Relaxed structures from a DFT study of Ta at the Σ5 (210)[001] symmetric tilt grain boundary in fcc Ir

They can include metastable forms and reference structures, such as a clean host or a free molecule. Learned potentials proposed many of the starting structures, and made any amorphous part.

A bicrystal and its third vector (Ir149Ta), relaxed in r2SCAN:
150
Lattice="9.6125 4.2988 0.0009 0 8.5976 0.0019 0 0.0059 26.609" pbc="T T T"
Ir 0.001 0.478 1.172
Ir 1.925 4.776 1.172
Ir 5.765 4.776 1.173
Ir 3.845 9.072 1.176
Ir 7.689 9.076 1.173
Ir 0 3.015 1.836
Ir 3.845 3.011 1.831
Ir 1.923 7.315 1.84
Ir 5.767 7.315 1.841
Ir 7.69 11.613 1.837
Ir 0.002 5.596 2.745
Ir 7.688 5.596 2.746
Ir 1.923 1.297 2.751
Ir 3.844 5.594 2.753
Ir 5.766 9.894 2.752
Ir 1.917 3.856 3.641
Ir 5.773 3.856 3.639
Ir 0 8.156 3.639
Ir 3.845 8.157 3.646
Ir 7.69 8.156 3.64
Ir 0 2.154 4.445
Ir 7.69 10.752 4.447
Ir 3.845 2.162 4.455
Ir 1.92 6.456 4.453
Ir 5.769 6.456 4.454
Ir 0 4.732 5.328
Ir 3.845 4.738 5.301
Ir 7.689 4.732 5.329
Ir 1.922 9.031 5.333
Ir 5.767 9.031 5.331
Ir 1.922 3.016 6.23
Ir 5.768 3.016 6.228
Ir 0 7.318 6.224
Ir 3.845 7.315 6.237
Ir 7.689 7.318 6.224
Ir 1.922 5.604 7.01
Ir 5.768 5.604 7.011
Ir 9.599 5.602 6.995
Ir 3.845 9.915 7.013
Ir 7.703 9.9 6.995
Ir 0.006 3.894 7.914
Ir 3.844 3.887 7.921
Ir 7.684 3.894 7.913
Ir 1.925 8.188 7.921
Ir 5.765 8.189 7.922
Ir 1.927 2.171 8.786
Ir 3.844 6.441 8.787
Ir 7.706 6.489 8.778
Ir 5.761 10.769 8.786
Ir 9.595 10.788 8.778
Ir -0.001 0.471 9.6
Ir 1.939 4.767 9.601
Ir 5.75 4.767 9.602
Ir 3.845 9.081 9.605
Ir 7.69 9.068 9.601
Ir 0.014 3.024 10.477
Ir 1.923 7.33 10.5
Ir 5.765 7.33 10.501
Ir 7.675 11.622 10.478
Ta 3.844 3.017 10.6
Ir 1.906 1.321 11.403
Ir 3.843 5.636 11.41
Ir 7.7 5.606 11.383
Ir 5.783 9.918 11.403
Ir 9.6 9.905 11.383
Ir 1.868 3.876 12.091
Ir 5.821 3.875 12.089
Ir 7.727 8.117 12.072
Ir 3.845 8.206 12.081
Ir 9.574 12.416 12.072
Ir 3.845 2.095 13.324
Ir 1.914 6.414 13.282
Ir 5.775 6.414 13.282
Ir 9.602 6.395 13.268
Ir 7.699 10.694 13.27
Ir 1.937 3.828 14.498
Ir 5.755 3.828 14.496
Ir 0.007 8.145 14.481
Ir 3.846 8.121 14.485
Ir 7.684 8.145 14.483
Ir 1.917 1.295 15.149
Ir 0.005 5.594 15.15
Ir 5.773 9.892 15.149
Ir 3.845 5.59 15.155
Ir 7.686 5.594 15.151
Ir 3.845 3.006 16.063
Ir 1.92 7.313 16.055
Ir 5.77 7.313 16.056
Ir 9.61 7.315 16.058
Ir 7.693 11.614 16.057
Ir 1.922 4.756 16.957
Ir 5.768 4.755 16.958
Ir 9.609 4.753 16.957
Ir 3.845 9.052 16.956
Ir 7.694 9.052 16.957
Ir 1.92 2.154 17.764
Ir 0 6.453 17.76
Ir 3.845 6.455 17.764
Ir 7.689 6.453 17.761
Ir 5.77 10.751 17.764
Ir 0 3.877 18.638
Ir 3.846 3.877 18.639
Ir 7.691 3.878 18.637
Ir 1.922 8.176 18.635
Ir 5.768 8.176 18.636
Ir -0.001 1.295 19.543
Ir 1.923 5.594 19.541
Ir 5.766 5.594 19.543
Ir 3.845 9.893 19.542
Ir 7.689 9.892 19.544
Ir 1.924 2.999 20.318
Ir 5.768 2.999 20.315
Ir 0.001 7.299 20.317
Ir 3.846 7.299 20.317
Ir 7.69 7.299 20.318
Ir 0 4.717 21.222
Ir 3.845 4.717 21.226
Ir 7.689 4.717 21.223
Ir 1.922 9.016 21.225
Ir 5.767 9.016 21.223
Ir 0 2.14 22.098
Ir 3.845 2.14 22.098
Ir 1.923 6.439 22.098
Ir 5.767 6.439 22.099
Ir 7.69 10.738 22.099
Ir 1.921 3.839 22.904
Ir 5.768 3.839 22.902
Ir 0 8.139 22.903
Ir 3.845 8.139 22.904
Ir 7.691 8.139 22.904
Ir 1.923 1.282 23.8
Ir -0.001 5.582 23.798
Ir 3.845 5.581 23.8
Ir 7.69 5.582 23.798
Ir 5.767 9.88 23.8
Ir 3.845 3.006 24.709
Ir 1.922 7.303 24.71
Ir 5.768 7.303 24.711
Ir 9.611 7.301 24.711
Ir 7.691 11.6 24.711
Ir 0.001 0.457 25.375
Ir 1.921 4.759 25.374
Ir 5.768 4.759 25.375
Ir 3.845 9.057 25.379
Ir 7.689 9.055 25.376
Ir 1.922 2.214 26.582
Ir 0.002 6.512 26.589
Ir 3.845 6.512 26.591
Ir 7.687 6.512 26.59
Ir 5.767 10.812 26.582

A bicrystal and its third vector (Ir59Ta), relaxed in r2SCAN:
60
Lattice="5.7675 4.2988 0.0012 -1.9225 4.2988 -0.001 0.0076 -0.0026 26.6341" pbc="T T T"
Ir 0.002 0.477 1.169
Ir 1.927 4.775 1.171
Ir 0 3.016 1.832
Ir 3.849 3.016 1.835
Ir 0.003 5.599 2.748
Ir 3.847 5.593 2.752
Ir 1.92 3.86 3.64
Ir 3.85 8.153 3.636
Ir 0.005 2.157 4.442
Ir 1.919 6.457 4.454
Ir -0.005 4.731 5.339
Ir 3.852 4.744 5.305
Ir 1.927 3.02 6.224
Ir 3.843 7.31 6.23
Ir -0.006 1.292 6.989
Ir 1.926 5.607 7.011
Ir 0.005 3.889 7.923
Ir 3.84 3.885 7.926
Ir 1.926 2.178 8.77
Ir 3.842 6.472 8.794
Ir -0.014 0.465 9.611
Ir 1.927 4.778 9.604
Ir 0 3.03 10.486
Ta 3.85 3.014 10.601
Ir -0.016 5.637 11.383
Ir 3.882 5.624 11.422
Ir 1.867 3.878 12.094
Ir 3.889 8.153 12.112
Ir 0.008 2.088 13.296
Ir 1.935 6.401 13.338
Ir 1.95 3.819 14.506
Ir 3.844 8.114 14.523
Ir 0.012 5.574 15.168
Ir 3.861 5.579 15.179
Ir 0.016 3 16.073
Ir 3.855 2.994 16.081
Ir 0.016 0.439 16.982
Ir 1.936 4.739 16.979
Ir 1.935 2.139 17.784
Ir 3.863 6.439 17.788
Ir 0.017 3.861 18.661
Ir 3.858 3.862 18.664
Ir 0.014 1.279 19.565
Ir 1.938 5.578 19.563
Ir 1.938 2.985 20.343
Ir 3.861 7.285 20.341
Ir 0.016 4.703 21.247
Ir 3.86 4.702 21.248
Ir 0.015 2.127 22.124
Ir 1.939 6.425 22.122
Ir 1.939 3.827 22.928
Ir 3.861 8.125 22.928
Ir 0.017 5.569 23.824
Ir 3.862 5.568 23.825
Ir 0.017 2.992 24.732
Ir 3.861 2.99 24.735
Ir 0.018 0.446 25.4
Ir 1.939 4.743 25.399
Ir 1.941 2.198 26.613
Ir 3.861 6.497 26.609
